Relaxed structures: C2/m Ni3Sn4(001) on Fm-3m Cu(110)

3 cells of Ni3Sn4(001) on 8 of Cu(110), with [110] along [1-1-1]; the film is strained by +2.0% and −3.9% in the plane and +0.9% along its normal. The learned potential PET-MAD placed the film on the substrate, for up to three pairs of terminations. DFT then relaxed up to 6 Å on each side of the interface, with the rest of the substrate held and the rest of the film rigid, and the same atoms of each slab alone.

The interface (80 Cu, 27 Ni and 36 Sn atoms), relaxed in r2SCAN+rVV10:
143
Lattice="5.0479 3.5694 0 -5.0479 10.7081 0 0 0 40.32" pbc="T T F"
Cu 1.266 1.783 7.108
Cu -1.258 5.352 7.108
Cu 1.266 5.352 7.108
Cu 3.789 5.352 7.108
Cu -3.782 8.922 7.108
Cu -1.258 8.921 7.108
Cu 1.266 8.921 7.108
Cu -1.258 12.491 7.108
Cu 0.004 3.568 8.243
Cu 2.528 3.568 8.243
Cu -2.52 7.137 8.243
Cu 0.004 7.137 8.243
Cu 2.528 7.137 8.243
Cu -5.044 10.706 8.243
Cu -2.52 10.706 8.243
Cu 0.004 10.706 8.243
Cu 1.267 1.785 9.54
Cu -1.257 5.354 9.54
Cu 1.267 5.354 9.54
Cu 3.791 5.354 9.54
Cu -3.781 8.924 9.54
Cu -1.257 8.924 9.54
Cu 1.267 8.924 9.54
Cu -1.257 12.493 9.54
Cu 0.001 0 10.775
Cu 0.001 3.569 10.775
Cu 2.525 3.569 10.775
Cu -2.523 7.139 10.775
Cu 0.001 7.139 10.775
Cu 2.525 7.139 10.775
Cu -2.523 10.708 10.775
Cu 0.001 10.708 10.775
Cu 1.262 1.785 12.014
Cu -1.262 5.354 12.014
Cu 1.262 5.354 12.014
Cu 3.786 5.354 12.014
Cu -3.786 8.924 12.014
Cu -1.262 8.924 12.014
Cu 1.262 8.924 12.014
Cu -1.262 12.493 12.014
Cu 2.496 3.545 13.29
Cu -0.014 3.557 13.291
Cu 5.03 3.556 13.276
Cu -2.503 7.149 13.289
Cu 0.021 7.148 13.308
Cu 2.527 7.144 13.257
Cu -2.521 10.712 13.269
Cu 0.011 10.716 13.262
Cu 1.255 5.33 14.549
Cu 3.753 5.291 14.53
Cu -3.773 8.942 14.491
Cu -1.222 8.957 14.527
Cu 1.289 8.973 14.549
Cu -1.288 12.48 14.523
Cu 1.217 1.727 14.557
Cu -1.239 5.393 14.566
Cu 2.541 7.143 15.665
Cu -0.05 3.512 15.76
Cu 2.433 3.452 15.822
Cu -2.447 7.232 15.802
Cu 0.079 7.2 15.845
Cu -2.525 10.705 15.771
Cu 0.048 10.787 15.753
Cu -0.078 14.194 15.804
Cu 3.68 5.176 17.049
Cu -3.733 8.998 16.984
Cu -1.134 9.078 17.044
Cu 1.202 5.28 17.091
Cu -1.228 5.474 17.109
Cu 1.364 9.12 17.104
Cu -1.358 12.387 17.1
Cu 1.142 1.556 17.151
Cu 2.474 7.155 17.948
Cu -0.169 3.443 18.12
Cu 2.324 3.403 18.314
Cu 0.123 7.308 18.321
Cu -2.327 7.43 18.343
Cu 0.186 10.921 18.288
Cu -0.155 13.975 18.447
Cu -2.516 10.545 18.455
Ni -1.302 12.197 19.903
Sn 1.105 1.407 19.999
Sn -0.686 9.297 20.027
Ni 1.901 9.504 19.978
Ni 0.591 3.87 20.262
Sn 2.969 7.153 20.319
Sn -3.811 8.56 20.437
Sn -0.497 6.147 20.583
Sn 3.128 3.896 20.692
Ni -2.459 10.422 21.509
Ni 0.867 7.982 21.698
Ni -0.661 2.131 21.793
Sn -1.111 12.298 22.532
Sn -2.855 6.371 22.554
Sn 0.635 4.015 22.718
Sn 0.773 0.563 23.183
Sn -1.022 8.948 23.18
Ni -0.29 6.412 23.328
Sn 2.379 6.556 23.258
Ni -3.63 8.761 23.255
Ni 3.184 4.014 23.361
Ni 1.237 4.921 24.984
Ni -2.128 7.301 24.984
Ni -0.446 13.25 24.984
Sn 1.967 2.386 25.122
Sn -1.399 4.765 25.122
Sn 0.284 10.714 25.122
Sn 3.774 4.947 25.722
Sn 0.409 7.326 25.722
Sn -2.956 9.706 25.722
Ni 0.035 3.24 26.686
Ni 1.718 9.189 26.686
Ni -1.647 11.569 26.686
Sn 1.34 5.103 27.651
Sn -2.025 7.483 27.651
Sn -0.342 13.432 27.651
Sn 1.467 1.717 28.251
Sn -1.899 4.097 28.251
Sn -0.216 10.046 28.251
Ni 3.878 5.131 28.387
Ni 0.513 7.511 28.387
Ni -2.853 9.89 28.387
Ni 1.99 6.028 30.029
Ni -1.375 8.407 30.029
Ni -4.741 10.787 30.029
Sn 2.729 3.504 30.209
Sn -0.636 5.883 30.209
Sn 1.047 11.832 30.209
Sn -0.509 2.492 30.715
Sn 1.173 8.441 30.715
Sn -2.192 10.82 30.715
Ni 0.832 4.39 31.73
Ni -2.533 6.769 31.73
Ni -0.85 12.718 31.73
Sn 2.13 6.227 32.831
Sn -1.235 8.606 32.831
Sn -4.6 10.986 32.831
Ni -0.355 2.71 33.178
Ni 1.328 8.659 33.178
Ni -2.037 11.039 33.178
Sn 2.247 2.822 33.291
Sn -1.118 5.202 33.291
Sn 0.565 11.151 33.291

The strained slab of C2/m Ni3Sn4(001) alone (27 Ni and 36 Sn atoms), relaxed in r2SCAN+rVV10:
63
Lattice="5.0479 3.5694 0 -5.0479 10.7081 0 0 0 26.88" pbc="T T F"
Sn 1.175 1.241 6.822
Sn 2.857 7.19 6.822
Sn -0.508 9.569 6.822
Ni 0.419 3.729 6.963
Ni 2.102 9.678 6.963
Ni -1.263 12.058 6.963
Sn 2.983 3.791 7.316
Sn -0.382 6.17 7.315
Sn -3.747 8.55 7.315
Ni -0.758 2.081 8.397
Ni 0.925 8.03 8.397
Ni -2.44 10.41 8.397
Sn 0.578 3.982 9.411
Sn -2.787 6.362 9.411
Sn -1.105 12.311 9.411
Sn 0.711 0.587 9.916
Sn 2.394 6.537 9.916
Sn -0.971 8.916 9.916
Ni 3.133 4.018 10.072
Ni -0.232 6.397 10.072
Ni -3.597 8.777 10.072
Ni 1.238 4.897 11.737
Ni -2.127 7.277 11.737
Ni -0.445 13.225 11.737
Sn 1.968 2.361 11.876
Sn -1.398 4.741 11.876
Sn 0.285 10.69 11.876
Sn 3.775 4.923 12.475
Sn 0.41 7.302 12.475
Sn -2.955 9.682 12.475
Ni 0.036 3.216 13.439
Ni 1.719 9.165 13.439
Ni -1.646 11.545 13.439
Sn 1.341 5.079 14.405
Sn -2.024 7.459 14.405
Sn -0.341 13.408 14.405
Sn 1.468 1.693 15.004
Sn -1.898 4.073 15.004
Sn -0.215 10.022 15.004
Ni 3.879 5.107 15.14
Ni 0.514 7.486 15.14
Ni -2.852 9.866 15.14
Ni 1.991 6.003 16.782
Ni -1.374 8.383 16.782
Ni -4.74 10.763 16.782
Sn 2.73 3.479 16.963
Sn -0.635 5.859 16.963
Sn 1.048 11.808 16.963
Sn -0.508 2.468 17.469
Sn 1.174 8.417 17.469
Sn -2.191 10.796 17.469
Ni 0.833 4.365 18.483
Ni -2.532 6.745 18.483
Ni -0.849 12.694 18.483
Sn 2.131 6.203 19.584
Sn -1.234 8.582 19.584
Sn -4.599 10.962 19.584
Ni -0.354 2.686 19.931
Ni 1.329 8.635 19.931
Ni -2.036 11.015 19.931
Sn 2.248 2.798 20.045
Sn -1.117 5.178 20.045
Sn 0.566 11.127 20.045
